Relaxed crystal structures

MoBr2F (Pmmn), relaxed in r2SCAN+rVV10:
{"group": "Pmmn", "origin": 2, "cell": {"a": 5.79, "b": 12.272, "c": 5.514}, "sites": [["Mo", "4f", 0.0157, 0.25, 0.2538], ["F", "2a", 0.25, 0.25, 0.5337], ["F", "2b", 0.75, 0.25, 0.0025], ["Br", "4e", 0.25, 0.3977, 0.0313], ["Br", "4e", 0.75, 0.3926, 0.4664]]}

MoBr2F (Pmmn), relaxed in r2SCAN+rVV10:
{"group": "Pmmn", "origin": 2, "cell": {"a": 5.718, "b": 12.34, "c": 5.5}, "sites": [["Mo", "4f", 0.0188, 0.25, 0.2536], ["F", "2a", 0.25, 0.25, 0.5367], ["F", "2b", 0.75, 0.25, 0.0009], ["Br", "4e", 0.25, 0.3979, 0.0322], ["Br", "4e", 0.75, 0.3923, 0.4667]]}

MoBr2F (C2/m), relaxed in r2SCAN+rVV10:
{"group": "C2/m", "cell": {"a": 13.687, "b": 4.08, "c": 6.857, "beta": 105.44}, "sites": [["Mo", "4i", -0.0004, 0, 0.2118], ["F", "4i", 0.4994, 0, 0.2165], ["Br", "4i", 0.157, 0, 0.085], ["Br", "4i", 0.131, 0, 0.5688]]}

WBr2F (C2/m), relaxed in r2SCAN+rVV10:
{"group": "C2/m", "cell": {"a": 13.887, "b": 4.085, "c": 6.673, "beta": 105.28}, "sites": [["W", "4i", -0.0003, 0, 0.1995], ["F", "4i", 0.4995, 0, 0.2211], ["Br", "4i", 0.1593, 0, 0.0888], ["Br", "4i", 0.128, 0, 0.5695]]}

MoBr2F (Immm), relaxed in r2SCAN+rVV10:
{"group": "Immm", "cell": {"a": 3.758, "b": 4.106, "c": 12.425}, "sites": [["Mo", "2a", 0, 0, 0], ["Br", "4j", 0.5, 0, 0.1448], ["F", "2d", 0.5, 0, 0.5]]}

MoBrF2 (Immm), relaxed in r2SCAN+rVV10:
{"group": "Immm", "cell": {"a": 11.856, "b": 4.065, "c": 6.07}, "sites": [["Mo", "4i", 0, 0, 0.2278], ["F", "4j", 0.5, 0, 0.2466], ["Br", "4e", 0.1774, 0, 0], ["F", "4f", 0.6064, 0.5, 0]]}

AgBrF5 (P4/m), relaxed in r2SCAN+rVV10:
{"group": "P4/m", "cell": {"a": 5.673, "c": 4.009}, "sites": [["Ag", "1a", 0, 0, 0], ["F", "1b", 0, 0, 0.5], ["Br", "1c", 0.5, 0.5, 0], ["F", "4j", 0.3482, 0.1988, 0]]}

Mo2BrF5 (Cm), relaxed in r2SCAN+rVV10:
{"group": "Cm", "cell": {"a": 11.848, "b": 4.061, "c": 5.877, "beta": 106.91}, "sites": [["Mo", "2a", 0, 0, 0.223], ["Mo", "2a", 0.0004, 0, 0.78], ["Br", "2a", 0.1885, 0, 0.1125], ["F", "2a", 0.8618, 0, 0.9188], ["F", "2a", 0.1099, 0, 0.5655], ["F", "2a", 0.8841, 0, 0.4348], ["F", "2a", 0.4929, 0, 0.2418], ["F", "2a", 0.4935, 0, 0.753]]}

MoBrF2 (C2/m), relaxed in r2SCAN+rVV10:
{"group": "C2/m", "cell": {"a": 5.54, "b": 9.153, "c": 5.965, "beta": 97.7}, "sites": [["Mo", "4g", 0, 0.152, 0], ["Br", "4i", 0.2323, 0, 0.3059], ["F", "8j", 0.1994, 0.3244, 0.1675]]}

MoBrF2 (Immm), relaxed in r2SCAN+rVV10:
{"group": "Immm", "cell": {"a": 11.333, "b": 4.089, "c": 6.978}, "sites": [["Mo", "4i", 0, 0, 0.2673], ["F", "4j", 0.5, 0, 0.2125], ["Br", "4e", 0.1582, 0, 0], ["F", "4f", 0.6134, 0.5, 0]]}

Cr2F5 (C2/c), relaxed in r2SCAN+rVV10:
{"group": "C2/c", "cell": {"a": 7.722, "b": 7.374, "c": 7.381, "beta": 124.25}, "sites": [["Cr", "4a", 0, 0, 0], ["Cr", "4b", 0, 0.5, 0], ["F", "4e", 0, 0.0692, 0.25], ["F", "8f", 0.2977, 0.969, 0.179], ["F", "8f", 0.0338, 0.2461, 0.9585]]}
